Relaxed point defects in KNaNb2Te4 (Pnnm)

Each is one defect in a periodic cell, named by the atoms that it adds and removes. Nearby atoms may have rearranged, and its site needn't be the most stable one. Unless it was free, the lattice is the bulk crystal's, which may come from another functional.

One Nb vacancy (K8Na8Nb15Te32, charge +1), relaxed in r2SCAN+rVV10:
63
Lattice="-6.6308 0 7.6324 -6.6308 0 -7.6324 0 -16.8345 0" pbc="T T T"
Te -7.848 -14.366 -5.681
Te -7.789 -10.821 -5.652
Te -5.553 -5.979 -5.735
Te -5.472 -2.458 -5.744
Te -4.436 -14.367 -3.914
Te -4.523 -10.895 -3.933
Na -6.69 -8.398 -3.87
K -6.625 -0.019 -3.852
Nb -6.724 -12.644 -3.784
Te -8.792 -5.951 -3.812
Nb -6.62 -4.18 -3.829
Te -8.868 -2.448 -3.815
Na -3.279 -16.804 -1.952
Nb -3.351 -12.582 -2.015
K -3.377 -8.405 -1.956
Te -7.717 -14.421 -1.893
Nb -9.826 -12.612 -1.861
Te -7.661 -10.815 -1.878
K -9.952 -8.425 -1.871
Te -5.552 -5.962 -1.916
Nb -9.939 -4.233 -1.901
Nb -3.299 -4.233 -1.905
Te -5.46 -2.459 -1.92
Na -9.912 -0.026 -1.864
K -13.255 -16.747 -0.002
Te -10.865 -14.488 -0.003
Te -4.352 -14.354 -0.008
Nb -6.624 -12.65 -0.007
Te -11.126 -10.999 -0.008
Te -4.438 -10.893 -0.006
Na -0.037 -8.546 -0.007
Na -6.6 -8.361 -0.004
Te -8.776 -5.952 0
Te -2.16 -5.973 -0.004
Nb -6.61 -4.177 -0.001
Te -8.848 -2.449 0
Te -2.229 -2.43 -0.002
K -6.577 -0.027 -0.001
Nb -9.825 -12.613 1.848
Na -3.28 -16.814 1.949
Te -7.714 -14.417 1.885
Te -7.66 -10.813 1.86
K -9.953 -8.426 1.865
K -3.368 -8.409 1.946
Te -5.552 -5.963 1.912
Nb -9.94 -4.233 1.9
Nb -3.299 -4.234 1.899
Te -5.46 -2.458 1.919
Na -9.915 -0.026 1.858
Nb -3.352 -12.585 2.003
Nb -6.724 -12.637 3.773
Te -8.791 -5.95 3.809
Nb -6.618 -4.181 3.825
Te -8.865 -2.448 3.811
Te -4.44 -14.365 3.906
Te -4.521 -10.892 3.917
Na -6.695 -8.393 3.859
K -6.632 -0.014 3.852
Te -7.796 -10.801 5.626
Te -7.837 -14.345 5.689
Te -5.552 -5.979 5.732
Te -5.472 -2.458 5.739
Nb -6.63 -4.188 7.63

One Nb vacancy (K8Na8Nb15Te32, charge -3, atomic moments summing to 1.6 μB), relaxed in r2SCAN+rVV10:
63
Lattice="-6.6308 0 7.6324 -6.6308 0 -7.6324 0 -16.8345 0" pbc="T T T"
Te -7.807 -14.322 -5.703
Te -5.552 -5.986 -5.736
Te -5.472 -2.452 -5.745
Te -7.769 -10.845 -5.64
K -6.637 -16.811 -3.861
Te -4.452 -14.367 -3.906
Te -4.532 -10.901 -3.909
Na -6.695 -8.535 -3.868
Te -8.786 -5.963 -3.816
Nb -6.62 -4.182 -3.831
Te -8.867 -2.438 -3.819
Nb -6.722 -12.643 -3.712
Na -3.272 -16.617 -1.975
Nb -3.385 -12.601 -2.015
Te -7.731 -14.455 -1.874
Nb -9.79 -12.604 -1.901
K -9.954 -8.463 -1.89
K -3.365 -8.468 -1.947
Te -5.546 -5.972 -1.919
Nb -9.935 -4.233 -1.905
Nb -3.294 -4.236 -1.906
Te -5.453 -2.454 -1.928
Na -9.934 -16.709 -1.841
Te -7.657 -10.791 -1.848
K -0.014 -16.707 -0.003
Te -10.964 -14.415 -0.004
Te -4.361 -14.369 -0.005
Nb -6.642 -12.658 -0.004
Te -11.086 -10.95 -0.003
Te -4.433 -10.905 -0.004
Na -0.031 -8.777 -0.004
Na -6.595 -8.457 -0.005
Te -8.774 -5.96 -0.002
Te -2.158 -5.986 -0.002
Nb -6.607 -4.178 -0.003
Te -8.85 -2.439 -0.002
Te -2.23 -2.427 -0.002
K -6.561 -0.015 -0.003
Na -9.936 -16.707 1.83
Te -7.656 -10.79 1.841
Te -7.732 -14.455 1.865
Nb -9.789 -12.604 1.892
K -9.954 -8.462 1.884
K -3.365 -8.468 1.941
Te -5.546 -5.973 1.912
Nb -9.936 -4.233 1.901
Nb -3.294 -4.236 1.901
Te -5.454 -2.455 1.921
Na -3.275 -16.621 1.964
Nb -3.386 -12.601 2.006
Nb -6.721 -12.643 3.704
Te -8.785 -5.963 3.811
Nb -6.62 -4.182 3.825
Te -8.867 -2.438 3.812
K -6.637 -16.811 3.853
Te -4.451 -14.368 3.897
Te -4.532 -10.901 3.899
Na -6.694 -8.532 3.861
Te -7.768 -10.845 5.633
Te -7.805 -14.321 5.695
Te -5.55 -5.985 5.731
Te -5.471 -2.451 5.739
Nb -6.631 -4.191 7.629

One Nb vacancy (K8Na8Nb15Te32, charge -2, atomic moments summing to 0.8 μB), relaxed in r2SCAN+rVV10:
63
Lattice="-6.6308 0 7.6324 -6.6308 0 -7.6324 0 -16.8345 0" pbc="T T T"
Te -7.821 -14.331 -5.703
Te -5.548 -5.984 -5.736
Te -5.475 -2.453 -5.744
Te -7.775 -10.841 -5.642
K -6.642 -16.822 -3.857
Te -4.439 -14.379 -3.904
Te -4.516 -10.886 -3.911
Na -6.696 -8.502 -3.864
Te -8.788 -5.958 -3.812
Nb -6.619 -4.184 -3.829
Te -8.866 -2.44 -3.815
Nb -6.698 -12.644 -3.743
Na -3.277 -16.671 -1.972
Nb -3.392 -12.597 -2.016
K -3.358 -8.443 -1.951
Te -7.732 -14.423 -1.883
Nb -9.832 -12.605 -1.889
Te -7.659 -10.82 -1.861
K -9.946 -8.447 -1.884
Te -5.546 -5.971 -1.915
Nb -9.938 -4.229 -1.903
Nb -3.296 -4.232 -1.908
Te -5.459 -2.455 -1.925
Na -9.935 -16.746 -1.84
K -0.016 -16.72 -0.004
Te -10.948 -14.431 -0.005
Te -4.343 -14.375 -0.003
Nb -6.609 -12.659 -0.003
Te -11.092 -10.954 -0.003
Te -4.425 -10.894 -0.004
Na -0.032 -8.747 -0.004
Na -6.604 -8.44 -0.008
Te -8.775 -5.956 -0.004
Te -2.16 -5.98 -0.002
Nb -6.61 -4.178 -0.003
Te -8.848 -2.437 -0.003
Te -2.229 -2.429 -0.002
K -6.566 -0.011 -0.004
Na -9.936 -16.746 1.829
Te -7.731 -14.425 1.877
Nb -9.83 -12.606 1.88
Te -7.658 -10.818 1.853
K -9.945 -8.446 1.877
K -3.358 -8.443 1.942
Te -5.546 -5.972 1.908
Nb -9.937 -4.23 1.897
Nb -3.296 -4.233 1.902
Te -5.458 -2.454 1.917
Na -3.277 -16.672 1.968
Nb -3.392 -12.596 2.009
Nb -6.699 -12.643 3.735
K -6.641 -16.822 3.849
Te -8.788 -5.957 3.807
Nb -6.618 -4.184 3.822
Te -8.865 -2.44 3.808
Te -4.44 -14.378 3.895
Te -4.517 -10.885 3.902
Na -6.696 -8.5 3.86
Te -7.775 -10.842 5.636
Te -7.821 -14.331 5.695
Te -5.549 -5.984 5.729
Te -5.476 -2.453 5.737
Nb -6.631 -4.191 7.629

One Nb vacancy (K8Na8Nb15Te32, charge -4, atomic moments summing to 0.8 μB), loosely relaxed in r2SCAN+rVV10:
63
Lattice="-6.6308 0 7.6324 -6.6308 0 -7.6324 0 -16.8345 0" pbc="T T T"
Te -7.804 -14.337 -5.693
Te -5.55 -5.959 -5.742
Te -5.469 -2.477 -5.75
Te -7.758 -10.822 -5.635
Te -4.449 -14.364 -3.898
Te -4.536 -10.907 -3.912
Na -6.684 -8.494 -3.859
K -6.623 -0.013 -3.867
Te -8.798 -5.978 -3.819
Nb -6.68 -4.176 -3.841
Te -8.88 -2.418 -3.822
Nb -6.739 -12.643 -3.709
Na -3.29 -16.638 -1.963
Nb -3.369 -12.59 -2.008
K -3.377 -8.449 -1.957
Te -7.729 -14.472 -1.873
Nb -9.771 -12.609 -1.896
K -9.972 -8.438 -1.89
Te -5.539 -5.954 -1.921
Nb -9.885 -4.23 -1.913
Nb -3.234 -4.237 -1.898
Te -5.442 -2.477 -1.934
Na -9.935 -16.744 -1.849
Te -7.658 -10.776 -1.846
K -0.004 -16.748 -0.003
Te -10.928 -14.455 -0.004
Te -4.357 -14.368 -0.003
Nb -6.65 -12.659 -0.004
Te -11.089 -10.948 -0.005
Te -4.444 -10.901 -0.004
Na -0.016 -8.742 -0.009
Na -6.599 -8.415 -0.003
Te -8.778 -5.966 -0.004
Te -2.167 -6.015 -0.002
Nb -6.649 -4.173 -0.003
Nb -0.077 -4.186 -0.003
Te -8.855 -2.432 -0.002
Te -2.25 -2.398 -0.002
K -6.545 -0.053 -0.004
Na -9.939 -16.741 1.848
Te -7.657 -10.777 1.838
Te -7.733 -14.472 1.864
Nb -9.773 -12.607 1.885
K -9.971 -8.439 1.881
K -3.377 -8.448 1.95
Te -5.541 -5.953 1.917
Nb -9.883 -4.231 1.908
Nb -3.235 -4.237 1.892
Te -5.442 -2.476 1.928
Na -3.29 -16.643 1.954
Nb -3.369 -12.591 2.001
Nb -6.735 -12.645 3.7
Na -6.685 -8.491 3.846
Te -8.797 -5.979 3.813
Nb -6.681 -4.175 3.834
Te -8.881 -2.416 3.818
Te -4.446 -14.368 3.89
Te -4.535 -10.906 3.904
K -6.625 -0.011 3.86
Te -7.759 -10.821 5.623
Te -7.805 -14.333 5.687
Te -5.551 -5.958 5.735
Te -5.471 -2.477 5.744

One Te vacancy (K8Na8Nb16Te31, charge -2), loosely relaxed in r2SCAN+rVV10:
63
Lattice="-6.6308 0 7.6324 -6.6308 0 -7.6324 0 -16.8345 0" pbc="T T T"
Te -7.798 -14.403 -5.755
Te -7.765 -10.878 -5.724
Te -5.535 -5.964 -5.722
Te -5.444 -2.43 -5.723
Te -4.423 -14.412 -3.904
Te -4.476 -10.926 -3.871
K -6.636 -16.813 -3.809
Nb -6.683 -12.681 -3.834
Na -6.631 -8.47 -3.832
Te -8.772 -5.949 -3.825
Nb -6.592 -4.165 -3.816
Te -8.841 -2.427 -3.815
Na -9.901 -16.818 -1.961
Na -3.295 -16.774 -1.89
Te -7.867 -14.412 -1.869
Nb -3.363 -12.643 -1.906
Te -7.765 -10.887 -1.92
K -9.949 -8.421 -1.906
K -3.344 -8.444 -1.921
Te -5.524 -5.956 -1.904
Nb -9.923 -4.216 -1.907
Nb -3.273 -4.201 -1.891
Te -5.434 -2.43 -1.908
Nb -10.007 -12.619 -1.754
K -12.955 -16.654 0.003
Te -4.45 -14.421 0.002
Nb -6.698 -12.672 0
Nb -0.027 -12.621 0.004
Te -4.51 -10.905 0.002
Te -11.182 -10.845 -0.001
Na -6.644 -8.461 0.004
Na -0.035 -8.444 0.002
Te -2.143 -5.955 0.001
Te -8.769 -5.949 0.002
Nb -13.22 -4.167 0.001
Nb -6.594 -4.16 0.001
Te -8.857 -2.421 0.002
Te -2.162 -2.379 0.001
K -6.637 -0.01 0.001
Nb -10.015 -12.623 1.751
Na -3.299 -16.778 1.893
Te -7.87 -14.412 1.869
Nb -3.363 -12.643 1.91
Te -7.77 -10.891 1.921
K -9.951 -8.422 1.907
K -3.345 -8.442 1.922
Te -5.525 -5.955 1.907
Nb -9.923 -4.216 1.91
Nb -3.274 -4.2 1.892
Te -5.436 -2.43 1.911
Na -9.897 -16.822 1.965
K -6.636 -16.81 3.811
Nb -6.683 -12.682 3.836
Na -6.632 -8.473 3.832
Te -8.772 -5.95 3.826
Nb -6.592 -4.165 3.82
Te -8.841 -2.427 3.818
Te -4.421 -14.412 3.91
Te -4.477 -10.925 3.871
Te -7.764 -10.88 5.728
Te -5.535 -5.965 5.724
Te -5.444 -2.429 5.726
Te -7.796 -14.401 5.76

One Te vacancy (K8Na8Nb16Te31, charge -1, atomic moments summing to 0.8 μB), relaxed in r2SCAN+rVV10:
63
Lattice="-6.6308 0 7.6324 -6.6308 0 -7.6324 0 -16.8345 0" pbc="T T T"
Te -7.796 -14.387 -5.741
Te -7.773 -10.863 -5.689
Te -5.537 -5.969 -5.724
Te -5.448 -2.438 -5.725
Te -4.419 -14.413 -3.91
Te -4.49 -10.917 -3.869
K -6.637 -16.812 -3.807
Nb -6.675 -12.682 -3.809
Na -6.637 -8.472 -3.821
Te -8.768 -5.95 -3.825
Nb -6.599 -4.17 -3.818
Te -8.846 -2.436 -3.819
Na -9.882 -16.825 -1.974
Na -3.292 -16.768 -1.887
Te -7.858 -14.414 -1.861
Nb -3.367 -12.627 -1.92
Te -7.758 -10.884 -1.911
K -9.953 -8.43 -1.9
K -3.351 -8.444 -1.92
Te -5.529 -5.957 -1.904
Nb -9.921 -4.227 -1.909
Nb -3.271 -4.212 -1.888
Te -5.441 -2.444 -1.907
Nb -9.994 -12.614 -1.772
K -12.92 -16.614 0.001
Te -4.435 -14.408 0.001
Nb -6.69 -12.674 0.001
Nb -0.088 -12.588 0.002
Te -11.188 -10.868 0.002
Te -4.514 -10.904 0.002
Na -6.648 -8.465 0.002
Na -0.041 -8.464 0.001
Te -8.766 -5.951 0.001
Te -2.132 -5.956 0.001
Nb -13.227 -4.169 0.001
Nb -6.605 -4.165 0.001
Te -8.861 -2.43 0
Te -2.164 -2.384 0.001
K -6.628 -0.005 0.001
Nb -9.992 -12.615 1.775
Na -3.293 -16.77 1.889
Te -7.857 -14.415 1.864
Nb -3.367 -12.627 1.923
Te -7.758 -10.885 1.914
K -9.953 -8.43 1.903
K -3.351 -8.444 1.922
Te -5.529 -5.957 1.906
Nb -9.922 -4.227 1.91
Nb -3.272 -4.212 1.89
Te -5.441 -2.444 1.91
Na -9.883 -16.828 1.976
K -6.636 -16.812 3.811
Nb -6.673 -12.682 3.812
Na -6.636 -8.473 3.823
Te -8.768 -5.951 3.826
Nb -6.598 -4.169 3.821
Te -8.846 -2.436 3.821
Te -4.418 -14.412 3.913
Te -4.49 -10.917 3.871
Te -7.795 -14.386 5.744
Te -7.773 -10.864 5.691
Te -5.536 -5.969 5.726
Te -5.446 -2.438 5.728

One interstitial Nb atom (K8Na8Nb17Te32, charge +1), relaxed in r2SCAN+rVV10:
65
Lattice="-6.6308 0 7.6324 -6.6308 0 -7.6324 0 -16.8345 0" pbc="T T T"
Te -5.529 -5.991 -5.751
Te -5.465 -2.464 -5.755
Te -7.796 -14.353 -5.672
Te -7.824 -10.67 -5.6
Te -4.409 -14.311 -3.856
Nb -6.591 -4.202 -3.851
Te -8.816 -2.504 -3.915
K -6.587 -0.004 -3.861
Nb -6.667 -12.54 -3.79
Te -4.52 -10.741 -3.773
Na -6.649 -8.298 -3.808
Te -8.785 -5.963 -3.838
Na -9.844 -0.488 -2.184
Nb -3.34 -12.501 -1.957
Te -7.668 -14.313 -1.914
K -9.959 -8.386 -1.861
K -3.358 -8.326 -1.895
Te -5.56 -5.959 -1.916
Nb -9.928 -4.234 -1.936
Nb -3.312 -4.235 -1.926
Te -5.476 -2.455 -1.929
Na -3.328 -0.053 -1.927
Te -7.763 -10.854 -1.817
Nb -9.963 -12.707 -1.739
Te -10.652 -15.271 -0.5
K -6.681 -16.825 -0.008
Te -4.373 -14.335 -0.016
Nb -0.46 -12.439 -0.038
Te -4.471 -10.819 -0.015
Na -0.063 -8.357 0.026
Na -6.621 -8.285 -0.034
Te -2.166 -5.969 -0.01
Te -8.784 -5.944 -0.018
Nb -6.618 -4.175 -0.011
Nb -0.005 -4.201 0
Te -8.845 -2.468 -0.014
Te -2.261 -2.464 -0.018
K -0.117 -0.033 -0.01
Nb -6.621 -12.609 0.057
Te -11.135 -10.894 0.08
Nb -11.678 -13.38 1.023
Nb -3.31 -12.517 1.899
Te -7.48 -10.666 1.929
K -9.89 -8.387 1.913
K -3.442 -8.367 1.948
Te -5.58 -5.961 1.892
Nb -3.33 -4.256 1.873
Nb -9.933 -4.231 1.896
Te -5.477 -2.446 1.905
Na -9.862 -0.125 1.899
Na -3.356 -0.048 1.851
Te -7.696 -14.373 1.953
Nb -9.627 -12.42 2.117
Te -4.361 -14.322 3.774
Nb -6.605 -12.596 3.831
Na -6.616 -8.244 3.838
Te -8.791 -5.944 3.805
Nb -6.628 -4.185 3.804
Te -8.854 -2.434 3.811
K -6.556 -16.817 3.914
Te -4.41 -10.905 3.942
Te -7.766 -10.664 5.567
Te -7.84 -14.321 5.691
Te -5.547 -5.971 5.719
Te -5.499 -2.499 5.725

One interstitial Nb atom (K8Na8Nb17Te32, charge +3), loosely relaxed in r2SCAN+rVV10:
65
Lattice="-6.6308 0 7.6324 -6.6308 0 -7.6324 0 -16.8345 0" pbc="T T T"
Te -7.821 -14.321 -5.74
Te -7.735 -10.757 -5.701
Te -5.534 -5.983 -5.724
Te -5.461 -2.481 -5.748
Nb -6.553 -12.591 -3.913
K -6.616 -0.082 -3.939
Na -6.654 -8.361 -3.782
Te -8.784 -5.95 -3.803
Nb -6.614 -4.184 -3.823
Te -8.867 -2.456 -3.817
Te -4.413 -14.46 -3.726
Te -4.509 -10.718 -3.732
Te -7.648 -14.395 -2.189
Nb -10.092 -12.571 -2.155
Nb -3.338 -12.544 -1.928
Te -7.715 -10.964 -1.881
K -9.915 -8.44 -1.877
K -3.301 -8.318 -1.897
Te -5.569 -5.966 -1.901
Nb -9.926 -4.235 -1.895
Nb -3.322 -4.243 -1.919
Te -5.476 -2.453 -1.918
Na -9.968 -0.055 -1.943
Na -3.32 -0.088 -1.908
K -6.582 -16.818 -0.002
Te -11.4 -14.404 -0.004
Te -4.238 -14.436 -0.003
Nb -8.895 -13.732 -0.001
Nb -6.355 -12.668 -0.007
Nb -0.154 -12.546 -0.004
Te -11.092 -10.955 -0.003
Te -4.393 -10.766 -0.004
Na -13.233 -8.397 -0.001
Na -6.648 -8.448 -0.003
Te -8.771 -5.953 -0.001
Te -2.149 -5.943 -0.001
Nb -13.241 -4.2 -0.001
Nb -6.621 -4.166 0
Te -2.256 -2.482 -0.001
Te -8.856 -2.425 -0.001
K -0.143 -0.083 0
Nb -3.339 -12.543 1.921
Te -7.716 -10.971 1.87
K -9.913 -8.44 1.874
K -3.301 -8.318 1.894
Te -5.568 -5.967 1.9
Nb -9.926 -4.234 1.894
Nb -3.322 -4.243 1.918
Te -5.475 -2.453 1.917
Na -9.961 -0.072 1.945
Na -3.32 -0.088 1.905
Te -7.648 -14.398 2.185
Nb -10.096 -12.573 2.15
Te -4.411 -14.457 3.721
Te -4.51 -10.718 3.727
Na -6.654 -8.359 3.782
Te -8.783 -5.95 3.802
Nb -6.613 -4.184 3.821
Te -8.866 -2.456 3.817
Nb -6.553 -12.592 3.908
K -6.612 -0.082 3.938
Te -7.822 -14.323 5.734
Te -7.736 -10.757 5.693
Te -5.534 -5.983 5.723
Te -5.46 -2.481 5.747

One interstitial Nb atom (K8Na8Nb17Te32, charge -1), relaxed in r2SCAN+rVV10:
65
Lattice="-6.6308 0 7.6324 -6.6308 0 -7.6324 0 -16.8345 0" pbc="T T T"
Te -7.768 -14.378 -5.691
Te -7.703 -10.849 -5.689
Te -5.539 -5.959 -5.729
Te -5.472 -2.432 -5.722
Nb -6.58 -12.65 -3.801
Na -6.655 -8.325 -3.827
Te -8.787 -5.94 -3.8
Nb -6.616 -4.171 -3.815
Te -8.878 -2.445 -3.81
K -6.719 -0.033 -3.79
Te -4.482 -14.562 -3.66
Te -4.599 -10.69 -3.666
Nb -10.217 -12.598 -2.328
Nb -3.332 -12.605 -1.994
Na -9.981 -16.789 -1.901
Te -7.821 -14.334 -1.902
Te -7.712 -10.867 -1.905
K -9.955 -8.441 -1.894
K -3.244 -8.349 -1.903
Te -5.547 -5.968 -1.898
Nb -9.936 -4.212 -1.892
Nb -3.303 -4.224 -1.909
Te -5.472 -2.449 -1.902
Na -3.298 -0.078 -1.896
K -6.584 -16.759 -0.001
K -0.005 -16.806 -0.001
Te -4.148 -14.47 -0.001
Te -11.079 -14.343 -0.001
Nb -6.225 -12.68 -0.001
Nb -8.89 -12.554 -0.001
Nb -0.072 -12.635 -0.001
Te -11.175 -10.886 -0.001
Te -4.257 -10.819 -0.002
Na -6.587 -8.495 -0.001
Na -13.253 -8.432 -0.002
Te -8.78 -5.953 -0.001
Te -2.125 -5.932 0
Nb -13.231 -4.164 -0.002
Nb -6.623 -4.172 -0.001
Te -8.85 -2.405 -0.002
Te -2.22 -2.433 -0.002
Na -9.98 -16.79 1.896
Te -7.822 -14.334 1.9
Te -7.712 -10.867 1.902
K -9.955 -8.44 1.892
K -3.244 -8.349 1.9
Te -5.546 -5.968 1.896
Nb -9.936 -4.212 1.889
Nb -3.303 -4.223 1.906
Te -5.471 -2.448 1.899
Na -3.297 -0.077 1.893
Nb -3.332 -12.604 1.992
Nb -10.217 -12.597 2.325
Te -4.483 -14.562 3.656
Te -4.6 -10.69 3.664
Nb -6.58 -12.65 3.798
Na -6.656 -8.325 3.824
Te -8.786 -5.939 3.796
Nb -6.615 -4.171 3.812
Te -8.877 -2.446 3.807
K -6.719 -0.034 3.788
Te -7.768 -14.379 5.689
Te -7.703 -10.849 5.686
Te -5.539 -5.959 5.726
Te -5.471 -2.432 5.719

One interstitial Nb atom (K8Na8Nb17Te32, charge -3), relaxed in r2SCAN+rVV10:
65
Lattice="-6.6308 0 7.6324 -6.6308 0 -7.6324 0 -16.8345 0" pbc="T T T"
Te -7.719 -14.314 -5.813
Te -7.787 -11.003 -5.704
Te -5.542 -5.969 -5.68
Te -5.465 -2.46 -5.727
Na -6.61 -8.576 -3.979
Te -8.775 -5.949 -3.861
K -6.75 -0.045 -3.909
Nb -6.495 -12.749 -3.782
Te -4.497 -10.835 -3.765
Nb -6.626 -4.167 -3.8
Te -8.894 -2.445 -3.815
Te -4.441 -14.715 -3.672
Nb -9.984 -12.804 -2.304
Te -7.731 -14.457 -1.951
Nb -3.469 -12.707 -1.962
K -9.833 -8.403 -2.039
Na -9.924 -16.811 -1.923
Te -7.726 -10.917 -1.905
K -3.322 -8.443 -1.869
Te -5.581 -5.993 -1.913
Nb -9.928 -4.248 -1.915
Nb -3.378 -4.2 -1.929
Te -5.523 -2.419 -1.9
Na -3.306 -0.034 -1.829
K -13.185 -16.81 0
K -6.68 -16.827 0.001
Te -4.372 -14.501 -0.002
Te -10.88 -14.43 -0.001
Nb -6.56 -12.724 -0.002
Nb -12.892 -12.513 0.004
Nb -9.8 -11.846 0
Te -4.434 -10.947 -0.002
Te -11.669 -9.94 0.005
Na -6.677 -8.563 -0.001
Na -0.226 -7.895 -0.024
Te -8.776 -5.996 -0.002
Te -2.251 -5.871 -0.001
Nb -13.225 -4.196 -0.003
Nb -6.639 -4.192 -0.002
Te -8.88 -2.452 -0.001
Te -2.223 -2.441 0
Na -3.305 -0.031 1.829
Na -9.93 -16.814 1.917
Te -7.738 -14.453 1.948
Te -7.727 -10.914 1.901
K -3.322 -8.445 1.867
Te -5.584 -5.993 1.909
Nb -9.931 -4.25 1.911
Nb -3.379 -4.201 1.928
Te -5.523 -2.418 1.895
Nb -3.469 -12.706 1.957
K -9.828 -8.399 2.037
Nb -9.993 -12.805 2.304
Te -4.446 -14.708 3.671
Nb -6.505 -12.748 3.782
Te -4.503 -10.84 3.764
Nb -6.627 -4.164 3.796
Te -8.897 -2.444 3.81
Te -8.776 -5.947 3.858
K -6.754 -0.041 3.906
Na -6.619 -8.575 3.964
Te -7.787 -11 5.71
Te -5.539 -5.964 5.67
Te -5.463 -2.457 5.724
Te -7.719 -14.313 5.817

One interstitial Nb atom (K8Na8Nb17Te32, charge -2, atomic moments summing to 0.8 μB), relaxed in r2SCAN+rVV10:
65
Lattice="-6.6308 0 7.6324 -6.6308 0 -7.6324 0 -16.8345 0" pbc="T T T"
Te -7.719 -14.312 -5.811
Te -7.783 -10.997 -5.697
Te -5.546 -5.967 -5.687
Te -5.468 -2.466 -5.735
Na -6.603 -8.569 -3.98
Te -8.784 -5.945 -3.862
K -6.743 -0.045 -3.91
Nb -6.502 -12.748 -3.784
Te -4.497 -10.839 -3.764
Nb -6.634 -4.167 -3.813
Te -8.897 -2.443 -3.813
Te -4.441 -14.704 -3.672
Nb -9.978 -12.797 -2.306
Te -7.73 -14.459 -1.951
Nb -3.462 -12.704 -1.956
K -9.836 -8.405 -2.035
Na -9.919 -16.81 -1.929
Te -7.718 -10.922 -1.902
K -3.327 -8.447 -1.872
Te -5.578 -5.983 -1.915
Nb -9.933 -4.247 -1.914
Nb -3.362 -4.2 -1.921
Te -5.517 -2.432 -1.907
Na -3.308 -0.033 -1.831
K -13.188 -16.805 -0.001
Te -4.37 -14.497 0
Te -10.886 -14.428 -0.001
Nb -6.555 -12.731 -0.001
Nb -12.918 -12.519 0.001
Nb -9.799 -11.848 0
Te -4.433 -10.948 -0.001
Te -11.673 -9.954 0.003
Na -6.672 -8.561 -0.002
Na -0.233 -7.912 -0.025
Te -8.786 -5.984 -0.001
Te -2.256 -5.883 -0.001
Nb -13.251 -4.197 -0.004
Nb -6.637 -4.189 0
Te -8.881 -2.453 0
Te -2.228 -2.429 0
K -6.665 0 -0.001
Na -3.307 -0.03 1.832
Na -9.925 -16.812 1.925
Te -7.732 -14.458 1.948
Te -7.719 -10.922 1.898
K -3.325 -8.448 1.87
Te -5.579 -5.983 1.915
Nb -9.937 -4.247 1.911
Nb -3.363 -4.201 1.919
Te -5.516 -2.43 1.904
Nb -3.462 -12.704 1.954
K -9.834 -8.403 2.033
Nb -9.98 -12.8 2.306
Te -4.444 -14.7 3.673
Nb -6.507 -12.747 3.783
Te -4.501 -10.839 3.761
Nb -6.635 -4.164 3.809
Te -8.899 -2.442 3.808
Te -8.785 -5.943 3.859
K -6.745 -0.044 3.909
Na -6.616 -8.57 3.966
Te -7.784 -10.997 5.698
Te -5.542 -5.963 5.675
Te -5.465 -2.465 5.732
Te -7.719 -14.311 5.812

One interstitial Te atom (K8Na8Nb16Te33, charge +2), relaxed in r2SCAN+rVV10:
65
Lattice="-6.6308 0 7.6324 -6.6308 0 -7.6324 0 -16.8345 0" pbc="T T T"
Te -7.816 -14.281 -5.707
Te -7.745 -10.724 -5.713
Te -5.582 -5.986 -5.721
Te -5.485 -2.446 -5.675
K -6.707 -16.763 -3.766
Te -4.449 -14.236 -3.793
Nb -6.69 -12.51 -3.812
Te -4.511 -10.751 -3.779
Na -6.65 -8.345 -3.798
Te -8.782 -5.952 -3.83
Nb -6.595 -4.193 -3.797
Te -8.839 -2.486 -3.838
Na -10.188 -0.089 -2.783
Te -7.816 -14.24 -1.929
Nb -3.328 -12.487 -1.895
Nb -9.937 -12.427 -1.943
Te -7.708 -10.71 -1.893
K -3.333 -8.353 -1.868
K -9.966 -8.349 -1.906
Te -5.549 -5.981 -1.894
Nb -9.988 -4.263 -1.94
Nb -3.333 -4.222 -1.883
Te -5.468 -2.415 -1.906
Na -3.307 -16.761 -1.694
K -13.192 -16.765 0.012
Te -9.921 -16.752 -0.013
K -6.685 -16.762 0.01
Te -4.435 -14.274 0.009
Te -11.042 -14.07 0.006
Nb -6.7 -12.54 0.01
Nb -0.11 -12.516 0.009
Te -11.151 -10.75 0.01
Te -4.51 -10.794 0.009
Na -0.022 -8.358 0.016
Na -6.657 -8.346 0.011
Te -8.773 -5.943 0.01
Te -2.142 -5.919 0.01
Nb -13.226 -4.154 0.012
Nb -6.547 -4.18 0.012
Te -8.871 -2.622 0.008
Te -2.228 -2.425 0.013
Na -3.299 -16.746 1.708
Te -7.819 -14.243 1.948
Nb -3.329 -12.487 1.914
Te -7.709 -10.712 1.916
K -3.333 -8.352 1.889
K -9.963 -8.35 1.924
Te -5.552 -5.985 1.916
Nb -3.334 -4.227 1.904
Te -5.465 -2.415 1.929
Nb -9.939 -12.431 1.962
Nb -9.988 -4.262 1.957
Na -10.112 -0.026 2.765
K -6.709 -16.762 3.789
Te -4.444 -14.238 3.815
Nb -6.69 -12.514 3.833
Te -4.513 -10.75 3.798
Na -6.656 -8.342 3.828
Nb -6.6 -4.194 3.813
Te -8.786 -5.952 3.851
Te -8.843 -2.483 3.853
Te -7.817 -14.284 5.728
Te -7.745 -10.725 5.732
Te -5.584 -5.985 5.741
Te -5.493 -2.451 5.693
